Relaxed point defects in TiO4Ba2 (I4/mmm)

Each is one defect in a periodic cell, named by the atoms that it adds and removes. Nearby atoms may have rearranged, and its site needn't be the most stable one. Unless it was free, the lattice is the bulk crystal's, which may come from another functional.

One O vacancy (Ba18O35Ti9, charge +2), relaxed in r2SCAN+rVV10:
62
Lattice="-5.9872 -5.9872 -6.6435 -5.9872 5.9872 -6.6435 5.9872 -5.9872 -6.6435" pbc="T T T"
O -7.962 -4.01 -15.281
O -4.012 -4.009 -15.28
Ba -2.036 -9.933 -15.229
Ba -5.987 -5.985 -15.155
Ba -1.986 -5.986 -15.225
Ba -5.989 -1.987 -15.224
Ba -2.036 -2.039 -15.228
Ti -3.996 -7.976 -13.298
O -2 -7.978 -13.292
Ti 0 -7.965 -13.268
O -4.003 -5.986 -13.295
O 0 -5.986 -13.278
Ti -7.978 -3.994 -13.298
O -5.988 -4 -13.295
Ti -3.995 -3.994 -13.298
O -2 -3.994 -13.292
Ti 0.001 -4.009 -13.269
O -7.981 -1.997 -13.292
O -3.995 -1.997 -13.292
Ti -7.973 0.002 -13.269
O -5.985 0.002 -13.281
Ti -4.014 0.002 -13.27
O 0.002 -10.053 -13.208
O 0.002 -1.92 -13.21
O -10.061 0.001 -13.171
O -1.904 0.001 -13.17
Ba -5.987 -5.985 -11.388
Ba -2.063 -2.062 -11.371
O -3.981 -7.992 -11.32
O 0 -8.001 -11.313
Ba -2.011 -5.986 -11.341
O -3.981 -3.979 -11.319
O 0 -3.97 -11.313
Ba -5.988 -2.006 -11.34
O -7.995 0.001 -11.31
O -3.975 0.002 -11.311
O -5.986 -5.986 -8.714
O -2.061 -5.987 -8.575
O 2.063 -5.986 -8.577
Ba -0.001 -3.997 -8.581
Ba -3.952 -3.946 -8.585
O -5.987 -2.048 -8.582
O -1.974 -1.975 -8.637
O 1.974 -1.974 -8.638
Ba -4.001 0.001 -8.583
O -5.987 2.049 -8.582
Ba -3.951 3.947 -8.586
Ti -1.991 -1.989 -6.655
O 0 -1.985 -6.652
O -1.985 0.001 -6.652
O -1.994 -3.988 -6.649
O 1.993 -3.987 -6.649
O -3.987 -1.99 -6.648
O -3.987 1.992 -6.648
Ba -0.001 -3.978 -4.697
Ba -3.923 -3.921 -4.725
Ba 3.923 -3.922 -4.727
O -2.007 -2.005 -4.676
Ba -3.976 0.001 -4.697
O -2.007 2.008 -4.676
Ba -3.923 3.923 -4.725
Ti -0.001 0 -0.275

One Ba vacancy (Ba17O36Ti9, charge -2), loosely relaxed in r2SCAN+rVV10:
62
Lattice="-5.9872 -5.9872 -6.6435 -5.9872 5.9872 -6.6435 5.9872 -5.9872 -6.6435" pbc="T T T"
Ba -1.979 -9.994 -15.215
O -3.896 -8.075 -15.241
Ba -2.034 -5.98 -15.234
O -3.889 -3.898 -15.242
Ba -9.996 -1.974 -15.219
Ba -5.974 -2.029 -15.227
Ba -1.979 -1.981 -15.226
Ti -4.036 -7.936 -13.352
Ti -4.025 -4.017 -13.351
O -1.973 -7.993 -13.265
O -3.958 -5.989 -13.297
Ti -7.951 -4 -13.347
O -1.977 -3.988 -13.262
O -5.988 -3.945 -13.279
O -7.983 -1.998 -13.27
O -3.985 -1.98 -13.269
O -5.985 -0.009 -13.283
Ba -2.002 -5.979 -11.362
Ba -5.981 -1.999 -11.361
O 0.003 -0.01 -11.416
Ba -1.967 -10.004 -11.326
O -3.982 -7.986 -11.307
O 0.001 -7.991 -11.294
O -3.992 -3.996 -11.307
O 0.004 -3.987 -11.293
Ba -10 -1.969 -11.319
Ba -1.974 -1.975 -11.313
O -7.994 -0.011 -11.298
O -3.981 0 -11.294
O -5.984 -5.988 -8.679
O -1.975 -6.005 -8.639
O 1.981 -5.988 -8.636
Ba -3.996 -4.002 -8.58
Ba -0.007 -3.957 -8.586
O -2.084 -2.097 -8.6
O -5.982 -1.979 -8.635
Ba -3.946 0.001 -8.585
O -5.982 1.97 -8.633
O -2.094 2.087 -8.598
O -3.982 -5.995 -6.667
Ti -1.99 -5.966 -6.651
O 3.987 -5.994 -6.668
O -5.981 -3.991 -6.665
Ti -5.992 -1.982 -6.656
Ti -1.968 -1.931 -6.71
O -2.029 -0.01 -6.655
Ti -5.987 2.003 -6.653
O -5.987 3.979 -6.662
Ti -5.982 -5.976 -6.637
Ti 2.001 -5.981 -6.649
O -1.995 -4.031 -6.627
O 1.995 -4.016 -6.63
O 0.002 -2.052 -6.638
O -4.004 -2.013 -6.62
O -5.984 -0.006 -6.643
O -4.011 1.999 -6.618
Ba -0.008 0.002 -4.791
Ba -4.015 -4.008 -4.669
Ba -0.001 -3.98 -4.715
O -1.996 -2.009 -4.667
Ba -3.976 -0.001 -4.72
O -2 1.992 -4.656

One Ti vacancy (Ba18O36Ti8, charge -3, atomic moments summing to 0.9 μB), relaxed in r2SCAN+rVV10:
62
Lattice="-5.9872 -5.9872 -6.6435 -5.9872 5.9872 -6.6435 5.9872 -5.9872 -6.6435" pbc="T T T"
O -5.987 -5.986 -17.522
O -3.977 -3.974 -15.266
Ba -2 -5.988 -15.223
Ba -5.989 -1.998 -15.226
Ba -1.91 -1.908 -15.173
O -2.012 -7.964 -13.288
O -3.968 -5.987 -13.286
Ti -8.017 -3.956 -13.286
O -5.988 -3.972 -13.286
Ti -3.96 -3.956 -13.286
O -2.011 -4.011 -13.288
O -7.973 -2.011 -13.288
O -4.004 -2.01 -13.288
Ba -1.999 -5.987 -11.354
Ba -5.988 -1.997 -11.351
Ba -1.905 -1.903 -11.404
O -0.002 -7.95 -11.274
O -7.996 -3.976 -11.307
O -3.979 -3.975 -11.307
O -0.001 -4.025 -11.274
O -7.949 0 -11.274
O -4.029 0 -11.274
O -1.96 -5.988 -8.66
O 1.957 -5.988 -8.659
O -5.989 -1.962 -8.66
O -5.988 1.96 -8.66
Ba -0.002 -3.99 -8.582
O -2.012 -2.015 -8.622
O 2.008 -2.013 -8.623
Ba -3.989 -0.001 -8.579
O -2.011 2.012 -8.622
Ba -4.08 -4.08 -8.53
Ba 4.077 -4.08 -8.53
Ba -0.001 0 -8.451
Ba -4.08 4.078 -8.53
O -3.832 -5.988 -6.648
Ti -2.009 -5.987 -6.645
O -0.002 -5.988 -6.645
Ti 2.006 -5.988 -6.645
O 3.829 -5.987 -6.647
O -1.986 -3.977 -6.645
O 1.983 -3.977 -6.645
O -5.989 -3.832 -6.648
Ti -5.988 -2.009 -6.645
O -3.979 -1.977 -6.645
Ti -2.029 -2.032 -6.643
O -0.002 -2.016 -6.642
Ti 2.028 -2.032 -6.643
O -5.989 0 -6.645
O -2.021 -0.001 -6.642
Ti -5.989 2.009 -6.645
O -3.978 1.976 -6.644
O -5.988 3.831 -6.647
Ba -4.084 -4.084 -4.76
Ba 4.082 -4.084 -4.761
Ba -0.001 -0.001 -4.836
Ba -4.084 4.084 -4.76
Ba -0.001 -3.991 -4.708
O -2.011 -2.012 -4.664
O 2.007 -2.011 -4.664
Ba -3.991 0 -4.711
O -0.003 -0.002 -2.411

One interstitial O atom (Ba18O37Ti9, charge -2), relaxed in r2SCAN+rVV10:
64
Lattice="-5.9872 -5.9872 -6.6435 -5.9872 5.9872 -6.6435 5.9872 -5.9872 -6.6435" pbc="T T T"
O -5.986 -5.975 -17.952
O -3.985 -7.972 -15.271
O -7.98 -3.991 -15.305
O -3.973 -3.989 -15.303
Ba -5.976 -5.959 -15.222
Ba -2 -5.965 -15.207
Ba -5.975 -2.017 -15.221
Ba -1.999 -2.016 -15.206
O -6.015 -3.99 -13.383
O -0.028 -9.972 -13.269
O -1.995 -8.007 -13.317
Ti -0.014 -7.996 -13.291
O -3.993 -5.993 -13.296
Ti -4.017 -3.991 -13.258
Ti -0.003 -4 -13.257
O -3.993 -1.984 -13.295
O -9.992 0.006 -13.279
O -5.982 0.006 -13.278
O -1.99 -3.989 -13.244
O -7.982 -2.031 -13.204
O -4.256 -3.988 -11.419
O 0.268 -3.984 -11.422
Ba -9.961 -1.972 -11.358
Ba -6.008 -1.972 -11.356
O 0.005 -7.985 -11.308
Ba -2.001 -5.978 -11.301
O -7.979 -3.99 -11.277
Ba -1.998 -2.006 -11.301
O -7.986 0.012 -11.278
O -3.999 0.011 -11.308
O -1.995 -3.991 -9.971
O -5.998 2.001 -8.656
O 1.999 -5.991 -8.627
Ba -3.982 -3.99 -8.635
Ba -0.011 -3.987 -8.635
Ba 3.99 -3.99 -8.584
O -5.991 -1.984 -8.627
Ba -4.008 0.026 -8.576
Ba -4.006 3.968 -8.575
O -1.999 -6.248 -8.513
O -1.994 -1.733 -8.514
Ti -1.991 -5.99 -6.676
O 3.987 -5.956 -6.673
O -1.997 -3.992 -6.695
Ti -2.005 -1.978 -6.675
O -5.989 -0.003 -6.652
O -3.952 1.997 -6.734
O -5.99 4.008 -6.652
Ti 2.005 -5.982 -6.647
O 2.019 -3.988 -6.624
O -3.998 -1.995 -6.634
O 0.01 -1.997 -6.635
Ti 1.991 -2 -6.647
O -1.995 0.033 -6.559
Ti -2.006 2.002 -6.635
Ba -3.976 -3.989 -4.729
Ba -0.021 -3.989 -4.729
Ba 3.991 -3.99 -4.707
O 1.99 -2.001 -4.665
Ba -3.977 -0.019 -4.714
Ba -0.021 -0.017 -4.713
O -1.995 -2.006 -4.632
O -0.008 -0.003 -1.984
Ti -0.001 -0.004 -0.004

One interstitial O atom (Ba18O37Ti9, charge -1, atomic moments summing to 0.9 μB), loosely relaxed in r2SCAN+rVV10:
64
Lattice="-5.9872 -5.9872 -6.6435 -5.9872 5.9872 -6.6435 5.9872 -5.9872 -6.6435" pbc="T T T"
O -5.986 -5.964 -17.95
O -7.942 -3.99 -15.274
O -3.95 -3.989 -15.262
Ba -5.984 -5.961 -15.214
Ba -1.976 -5.985 -15.219
Ba -5.983 -2.017 -15.215
Ba -1.974 -1.997 -15.219
O -0.029 -9.972 -13.259
O -1.997 -8.017 -13.324
Ti -0.019 -7.997 -13.283
O -3.98 -5.993 -13.306
O -0.002 -5.991 -13.284
O -5.955 -3.988 -13.299
Ti -3.984 -3.993 -13.307
O -3.98 -1.983 -13.307
O -0.003 -1.977 -13.285
O -9.989 0.005 -13.274
Ti -0.005 -0.002 -13.283
O -1.981 -3.988 -13.247
Ti -0.008 -4 -13.246
O -7.976 -2.021 -13.219
Ba -2.005 -6.072 -11.351
O 0.226 -3.986 -11.381
Ba -9.962 -1.974 -11.35
Ba -5.976 -1.981 -11.355
Ba -2.002 -1.91 -11.351
O 0.004 -7.997 -11.307
O -7.967 -3.989 -11.286
O -4.107 -3.989 -11.328
O -7.977 0.012 -11.285
O -3.995 0.027 -11.322
O -2.185 -3.991 -10.107
O 1.978 -5.98 -8.635
Ba -4.063 -3.991 -8.559
Ba -0.079 -3.989 -8.648
Ba 3.978 -3.991 -8.592
O -5.986 -1.987 -8.619
O 1.983 -1.997 -8.634
Ba -4 0.02 -8.572
O -5.985 2 -8.628
Ba -3.999 3.974 -8.572
O -1.97 -6.19 -8.533
O -1.964 -1.789 -8.532
Ti -1.994 -5.995 -6.664
Ti 1.981 -5.971 -6.673
O 3.983 -5.947 -6.681
O -2.003 -3.99 -6.689
O 1.98 -3.988 -6.67
Ti -2.008 -1.979 -6.663
Ti 1.968 -2.014 -6.672
O -3.948 1.999 -6.706
O 0.002 -5.977 -6.638
O -3.995 -1.993 -6.63
O 0.008 -1.999 -6.638
O -1.989 0.029 -6.575
Ti -2.012 2 -6.62
Ba -3.975 -3.99 -4.716
Ba -0.015 -3.989 -4.718
Ba 3.972 -3.992 -4.713
O 1.995 -2.017 -4.678
Ba -3.978 -0.017 -4.706
Ba 0.009 -0.009 -4.711
O -1.986 -2.003 -4.641
O -0.003 0 -1.976

One interstitial Ba atom (Ba19O36Ti9, charge +2), loosely relaxed in r2SCAN+rVV10:
64
Lattice="-5.9872 -5.9872 -6.6435 -5.9872 5.9872 -6.6435 5.9872 -5.9872 -6.6435" pbc="T T T"
O -5.946 -5.921 -17.993
O -3.957 -7.943 -15.282
Ba -1.999 -5.98 -15.255
O -7.975 -3.982 -15.299
Ba -1.998 -2.006 -15.252
Ba -5.969 -5.951 -15.237
O -3.887 -3.988 -15.188
Ba -5.967 -2.034 -15.237
O -1.998 -8.051 -13.372
O -0.05 -9.967 -13.28
O -3.968 -5.995 -13.269
O -0.024 -5.993 -13.268
O -5.961 -3.985 -13.328
O -7.982 -1.969 -13.326
O -3.968 -1.971 -13.269
O -0.023 -1.971 -13.268
Ti -3.992 -4.001 -13.245
Ti -0.041 -4.005 -13.241
O -1.985 -3.982 -12.979
Ba -1.999 -6.499 -11.476
Ba -1.998 -1.476 -11.478
Ba -1.996 -9.977 -11.382
O -7.973 -3.984 -11.357
Ba -9.943 -1.98 -11.39
Ba -6.024 -1.982 -11.39
O -7.984 0.073 -11.419
O -4.037 0.065 -11.35
O 0.044 -8.036 -11.35
O 0.203 -3.988 -11.255
O -4.18 -3.989 -11.249
Ba -1.99 -3.99 -10.087
O -1.999 -6.104 -8.731
O -1.997 -1.863 -8.736
O 2.031 -6.019 -8.64
Ba 3.992 -3.991 -8.623
O -6.023 -1.956 -8.638
Ba -4.018 0.035 -8.593
Ba -4.017 3.953 -8.592
Ba -4.405 -3.995 -8.478
Ba 0.415 -3.992 -8.478
O -6.082 1.999 -8.541
O -1.998 -3.98 -6.89
Ti -5.957 -6.014 -6.68
O -4.005 -5.965 -6.711
Ti -1.99 -5.988 -6.724
O 0.007 -5.964 -6.713
Ti 1.974 -6.01 -6.682
O 3.987 -5.903 -6.727
Ti -5.963 -1.99 -6.68
O -4.003 -2.004 -6.715
Ti -1.995 -2.024 -6.728
O 0.009 -2.005 -6.715
Ti 1.97 -1.987 -6.681
O -1.995 0 -6.683
O -3.986 2.002 -6.684
Ti -2.017 1.98 -6.68
O 2.042 -3.982 -6.636
O -1.996 -2.058 -4.781
Ba -3.974 -3.994 -4.727
Ba -0.017 -3.993 -4.727
O 1.949 -2.049 -4.706
Ba -3.956 -0.02 -4.748
Ba -0.039 -0.018 -4.747
O -0.039 -0.032 -1.995

One interstitial Ti atom (Ba18O36Ti10, charge +4), relaxed in r2SCAN+rVV10:
64
Lattice="-5.9872 -5.9872 -6.6435 -5.9872 5.9872 -6.6435 5.9872 -5.9872 -6.6435" pbc="T T T"
O -5.966 -5.99 -18.009
Ba -1.995 -9.978 -15.267
O -3.994 -7.958 -15.264
Ba -1.997 -6.058 -15.293
O -4.03 -3.99 -15.317
Ba -6.02 -1.944 -15.25
Ba -1.995 -1.925 -15.29
O -7.985 -3.986 -15.244
Ba -9.946 -1.944 -15.249
Ti -3.962 -3.997 -13.501
O -1.996 -8.025 -13.366
O -1.998 -3.983 -13.401
O -7.983 -1.929 -13.364
O -0.05 -9.97 -13.256
O -3.994 -5.95 -13.324
O -3.997 -2.017 -13.325
O -5.932 -3.986 -13.245
Ti -7.983 0.019 -13.118
Ba -1.996 -6.246 -11.588
Ba -1.996 -1.735 -11.594
O 0.023 -7.971 -11.365
Ba -5.94 -5.948 -11.372
O -7.985 -3.984 -11.376
Ba -5.945 -2.034 -11.371
O -4.014 -0.003 -11.365
O -7.983 -0.037 -11.301
O -3.543 -3.989 -11.008
O -0.449 -3.991 -11.007
Ti -1.996 -3.989 -9.981
O -1.996 -5.536 -8.954
O -1.997 -2.441 -8.961
O -5.949 1.997 -8.673
O 1.994 -6.003 -8.622
O -5.985 -1.971 -8.621
Ba -3.963 -0.053 -8.606
Ba -0.029 -0.053 -8.608
Ba -4.258 -3.989 -8.389
Ba 0.265 -3.989 -8.389
Ti -6.012 1.99 -6.857
O -3.962 -5.986 -6.671
O -0.031 -5.986 -6.67
Ti 1.991 -5.998 -6.669
O 3.99 -5.935 -6.723
Ti -5.987 -2 -6.666
O -3.959 -1.983 -6.671
O -0.032 -1.983 -6.671
Ti 1.993 -1.999 -6.666
O -5.987 0.037 -6.681
O -1.995 -0.042 -6.717
Ti -1.992 1.981 -6.675
O -5.983 3.97 -6.682
O 2.045 -3.983 -6.613
O -4.051 2.001 -6.601
O -1.996 -3.982 -6.542
Ti -1.997 -2.028 -6.47
Ba -4.065 -3.993 -4.688
Ba 0.071 -3.993 -4.689
Ba 3.992 -3.992 -4.714
O -1.996 -1.952 -4.656
O 1.971 -1.985 -4.721
Ba -4.039 0.038 -4.73
Ba -4.033 3.954 -4.73
O 0 -0.017 -1.979
Ti 0.004 -0.01 -0.025

O in place of one Ba atom (Ba17O37Ti9, charge -2), loosely relaxed in r2SCAN+rVV10:
63
Lattice="-5.9872 -5.9872 -6.6435 -5.9872 5.9872 -6.6435 5.9872 -5.9872 -6.6435" pbc="T T T"
O -5.973 -5.959 -18.057
O -3.902 -3.885 -15.252
Ba -1.992 -9.964 -15.209
O -3.88 -8.035 -15.203
Ba -2.018 -5.988 -15.211
O -8.052 -3.88 -15.202
Ba -9.957 -1.996 -15.21
Ba -5.977 -2.022 -15.217
Ba -1.977 -1.988 -15.204
Ti -4.016 -4.061 -13.351
Ti -0.024 -8.002 -13.285
O -3.941 -5.956 -13.284
O -1.966 -3.968 -13.29
O -5.977 -3.906 -13.265
O -3.993 -1.918 -13.299
Ti -7.96 -0.034 -13.283
Ti 0.005 -0.041 -13.269
O -1.914 -7.946 -13.238
O -7.962 -1.908 -13.246
Ba -1.961 -1.966 -11.454
Ba -5.954 -5.964 -11.391
Ba -1.957 -10.004 -11.288
O 0.071 -7.964 -11.286
O -3.886 -7.95 -11.254
Ba -1.982 -5.947 -11.345
O -3.995 -3.982 -11.339
O 0.023 -3.956 -11.293
O -7.966 -3.888 -11.261
Ba -9.997 -1.964 -11.285
Ba -5.937 -1.983 -11.343
O -3.964 0.041 -11.295
O -7.982 0.071 -11.286
O -2.445 -2.421 -9.04
O -1.964 -5.952 -8.606
O 1.975 -5.927 -8.628
Ba -4.123 -4.123 -8.592
Ba -0.038 -3.873 -8.572
O -5.951 -1.943 -8.605
Ba -3.858 -0.032 -8.577
O -5.946 1.987 -8.625
O -1.47 -1.489 -8.466
O -3.972 -5.96 -6.651
Ti 2.001 -5.971 -6.656
O 3.997 -5.94 -6.677
Ti 1.94 -1.974 -6.66
Ti -1.934 1.931 -6.665
Ti -5.941 1.952 -6.658
O -5.959 4.021 -6.674
O 0.008 -5.924 -6.63
O 2.03 -3.961 -6.601
O -5.974 -3.945 -6.647
O -1.979 -3.9 -6.633
O -3.911 -1.954 -6.634
O -5.945 0.034 -6.631
O -3.998 2.054 -6.596
Ti -2.006 -2.012 -6.522
O 0.08 -2.022 -6.473
O -2.028 0.084 -6.489
Ba -4.048 -4.049 -4.653
Ba 0.051 -4.008 -4.682
Ba -4.005 0.049 -4.675
O -1.979 -1.971 -4.627
O -0.034 -0.022 -2.024

O in place of one Ba atom (Ba17O37Ti9, charge -4), loosely relaxed in r2SCAN+rVV10:
63
Lattice="-5.9872 -5.9872 -6.6435 -5.9872 5.9872 -6.6435 5.9872 -5.9872 -6.6435" pbc="T T T"
O -5.728 -5.883 -18.141
O -3.831 -8.114 -15.247
Ba -2.079 -5.98 -15.195
O -3.904 -3.908 -15.16
O -8.168 -3.744 -15.172
Ba -5.969 -2.088 -15.176
Ba -2.006 -2.008 -15.057
O -0.035 -9.967 -13.315
Ti 0.007 -8.03 -13.258
Ti -4.101 -4.118 -13.268
Ti -8.019 -0.007 -13.264
Ti 0.005 -0.021 -13.275
O -2.031 -7.987 -13.202
O -3.949 -5.982 -13.239
O -0.056 -5.973 -13.215
O -6 -3.986 -13.234
O -1.965 -4 -13.172
Ti -0.056 -4.049 -13.186
O -4.006 -1.969 -13.164
O 0.004 -2.003 -13.229
O -5.962 -0.069 -13.23
Ti -4.041 -0.06 -13.186
O -1.985 0.009 -13.195
O -7.983 -2.037 -13.147
Ba -2.028 -6.028 -11.296
Ba -6.021 -2.043 -11.297
Ba -1.966 -1.962 -11.275
O -0.033 -8.024 -11.233
O -4.012 -4.017 -11.242
O 0.009 -4.011 -11.223
O -8.009 -0.044 -11.228
O -4.027 0.023 -11.224
Ba -1.868 1.837 -11.155
O -0.967 -0.103 -9.289
O -2.095 -2.384 -8.757
O -5.979 -5.977 -8.666
O -1.931 -6.118 -8.632
O 1.991 -6.012 -8.556
O -6.091 -1.956 -8.626
Ba -4.111 0.027 -8.552
O -5.991 1.954 -8.577
Ba -4.084 3.993 -8.575
Ba 0.008 -4.119 -8.53
Ba 3.991 -4.069 -8.549
Ba -4.002 -4.007 -8.511
Ti -1.191 -1.08 -7.881
O 0.104 -1.926 -6.843
O -3.952 -6.048 -6.74
Ti 2.066 -2.066 -6.661
O -4.177 -1.977 -6.663
O -2.083 0.06 -6.717
Ti -2.065 2.057 -6.658
O -1.967 -4.198 -6.615
O 1.972 -4.001 -6.58
O -4.019 1.99 -6.549
Ba -0.118 -0.105 -4.752
Ba -3.861 -3.888 -4.721
Ba -0.132 -3.87 -4.744
Ba -3.88 -0.144 -4.722
O 1.922 -2.003 -4.646
O -2.01 1.931 -4.598
Ba -4.04 4.019 -4.61
O -1.96 -1.988 -4.232

O in place of one Ba atom (Ba17O37Ti9, charge -1, atomic moments summing to 0.9 μB), loosely relaxed in r2SCAN+rVV10:
63
Lattice="-5.9872 -5.9872 -6.6435 -5.9872 5.9872 -6.6435 5.9872 -5.9872 -6.6435" pbc="T T T"
O -5.988 -5.971 -18.075
Ba -1.984 -9.971 -15.213
O -3.875 -8.069 -15.199
Ba -2.034 -6.004 -15.215
O -8.082 -3.877 -15.194
O -3.904 -3.886 -15.237
Ba -9.978 -1.979 -15.212
Ba -6.001 -2.027 -15.21
Ba -1.986 -1.991 -15.191
Ti -4.046 -4.069 -13.364
Ti -0.017 -7.982 -13.265
O -3.957 -5.97 -13.273
O -1.972 -3.988 -13.294
O -5.986 -3.928 -13.256
O -4.012 -1.944 -13.299
Ti -7.972 -0.036 -13.269
O -1.957 -7.969 -13.238
O -7.982 -1.936 -13.247
Ba -1.998 -2.006 -11.471
Ba -5.93 -5.926 -11.369
O -3.982 -7.965 -11.287
O 0.045 -7.981 -11.286
Ba -2.006 -5.964 -11.337
O -7.985 -3.967 -11.284
O -3.979 -3.965 -11.296
O -0.001 -3.974 -11.293
Ba -5.979 -2.007 -11.34
O -3.98 0.008 -11.286
O -7.995 0.06 -11.285
O -1 -1.214 -8.959
O -2.069 -2.078 -8.789
O -5.964 -5.952 -8.674
O -1.985 -5.939 -8.599
O 1.961 -5.945 -8.622
Ba -4.01 -4.009 -8.558
Ba 0.01 -3.933 -8.551
O -5.95 -1.969 -8.603
O -5.955 1.966 -8.624
Ba -3.926 0.011 -8.543
Ti -5.971 -5.983 -6.658
O -3.987 -5.958 -6.652
Ti 1.99 -5.993 -6.652
O 3.98 -5.965 -6.687
Ti 1.954 -1.985 -6.666
Ti -1.958 1.923 -6.669
Ti -5.973 1.973 -6.655
O -5.978 4 -6.682
O -0.008 -5.949 -6.619
O -5.978 -3.968 -6.648
O 1.993 -3.978 -6.599
O -2.002 -3.909 -6.61
O -3.942 -1.987 -6.624
O -0.035 -2.023 -6.567
O -5.97 0.008 -6.628
O -2.039 -0.015 -6.553
O -4.001 2.019 -6.599
Ti -1.993 -1.998 -6.372
Ba 0.055 -4.031 -4.669
Ba 4.015 -4.038 -4.657
Ba -4.027 0.062 -4.668
Ba -4.061 -4.064 -4.633
O -2.006 -1.995 -4.553
Ba -4.037 4.022 -4.646

O in place of one Ti atom (Ba18O37Ti8, charge -2), loosely relaxed in r2SCAN+rVV10:
63
Lattice="-5.9872 -5.9872 -6.6435 -5.9872 5.9872 -6.6435 5.9872 -5.9872 -6.6435" pbc="T T T"
Ba -2.031 -9.816 -15.243
O -4.012 -7.957 -15.223
Ba -2 -5.988 -15.212
O -3.978 -3.995 -15.237
O -8.011 -3.946 -15.246
Ba -6.003 -2.056 -15.235
Ba -1.996 -2.112 -15.228
O -2.034 -7.927 -13.255
O -5.971 -3.964 -13.251
O -2.012 -4.04 -13.256
O -7.96 -2 -13.273
O -3.939 -1.972 -13.304
Ti -8.034 -0.035 -13.295
O -5.903 -0.012 -13.293
O -4 -5.969 -13.225
Ti -3.966 -4.015 -13.241
Ti 0.007 -4.042 -13.239
O 0.056 -2.26 -13.211
Ba -1.843 -10.073 -11.395
Ba -1.853 -1.898 -11.396
O -3.835 0.01 -11.397
O 0.019 -7.944 -11.271
Ba -1.986 -6.001 -11.316
O -7.973 -3.955 -11.297
O -3.993 -3.974 -11.272
Ba -5.961 -1.99 -11.348
O -7.927 -0.004 -11.3
O 0.014 -4.097 -11.239
O -0.018 -0.006 -10.899
O -5.98 -1.921 -8.682
O -5.981 1.941 -8.664
O -1.922 -5.998 -8.637
O 2.002 -5.983 -8.648
Ba -0.021 -3.963 -8.585
O -2.021 -2.04 -8.601
Ba -3.961 -0.009 -8.587
Ba -4.066 -4.023 -8.514
Ba -0.003 -0.008 -8.455
Ba -4.064 3.987 -8.495
O 4.121 -5.866 -6.863
O -3.837 -6.002 -6.705
Ti 1.921 -6.014 -6.722
O 2.023 -3.984 -6.652
O -5.993 -3.778 -6.686
O -1.975 -3.996 -6.632
Ti -2.014 -2.06 -6.614
Ti -5.962 -1.99 -6.619
O -3.964 -1.973 -6.631
O -0.006 -2.021 -6.598
Ti 2.019 -2.025 -6.589
O -5.973 -0.017 -6.643
O -1.99 0.004 -6.607
O -3.952 1.938 -6.626
Ti -2.023 2.001 -6.611
Ba -4.141 -4.143 -4.759
Ba -0.027 -0.01 -4.777
Ba 0.021 -4.024 -4.703
Ba -3.967 -0.02 -4.688
Ba -4.119 4.106 -4.732
O -1.992 -2.041 -4.645
O 1.969 -1.998 -4.618
O -0.371 0.114 -2.24
O -0.532 -0.19 -0.792

O in place of one Ti atom (Ba18O37Ti8, charge -4), loosely relaxed in r2SCAN+rVV10:
63
Lattice="-5.9872 -5.9872 -6.6435 -5.9872 5.9872 -6.6435 5.9872 -5.9872 -6.6435" pbc="T T T"
O -5.978 -5.951 -18.632
Ba -2.017 -5.984 -15.254
O -3.988 -3.995 -15.261
Ba -5.986 -2.003 -15.256
Ba -1.886 -10.086 -15.23
Ba -10.088 -1.876 -15.234
Ba -1.881 -1.877 -15.234
Ba -5.985 -5.975 -14.901
Ti -3.936 -8.006 -13.293
O -2 -7.975 -13.311
O -3.932 -6.022 -13.257
O -2.005 -4.016 -13.315
Ti -8.03 -3.906 -13.293
O -5.987 -3.937 -13.256
Ti -3.937 -3.907 -13.293
O -7.978 -2.014 -13.312
O -3.994 -2.014 -13.314
O -5.985 -0.025 -13.311
Ba -1.861 -10.102 -11.455
Ba -5.985 -5.978 -11.48
Ba -10.112 -1.855 -11.459
Ba -1.859 -1.857 -11.461
Ba -1.974 -5.984 -11.378
Ba -5.985 -1.97 -11.374
O 0.002 -7.979 -11.3
O -3.945 -3.953 -11.324
O 0.001 -3.998 -11.305
O -7.972 -0.004 -11.303
O -4 -0.005 -11.303
O -0.008 -0.04 -10.533
O -1.902 -5.989 -8.718
O 1.907 -5.989 -8.718
O -5.985 -1.902 -8.717
O -5.985 1.909 -8.714
Ba -4.097 -4.1 -8.586
Ba 0.002 -3.957 -8.618
O -2.012 -2.022 -8.62
O 2.014 -2.02 -8.62
Ba -3.964 0.004 -8.611
O -1.997 1.993 -8.616
O -3.784 -6 -6.771
O 3.787 -6 -6.767
O -5.986 -3.788 -6.774
O -5.986 3.788 -6.758
Ti -1.992 -5.95 -6.692
Ti 1.995 -5.951 -6.692
O -1.979 -3.998 -6.67
O 1.983 -3.998 -6.67
Ti -5.983 -1.996 -6.7
O -3.986 -1.988 -6.668
O -5.987 -0.001 -6.665
Ti -5.983 1.997 -6.699
O -3.981 1.972 -6.671
O 0 -2.052 -6.616
Ti -2.044 -2.019 -6.65
O -2.051 -0.035 -6.614
Ba -4.12 -4.114 -4.81
Ba 0.003 -3.996 -4.729
O -2.046 -2.062 -4.675
O 2.046 -2.062 -4.675
Ba -4.008 0.004 -4.734
O -2.04 2.032 -4.679
O 0 -0.006 -2.453
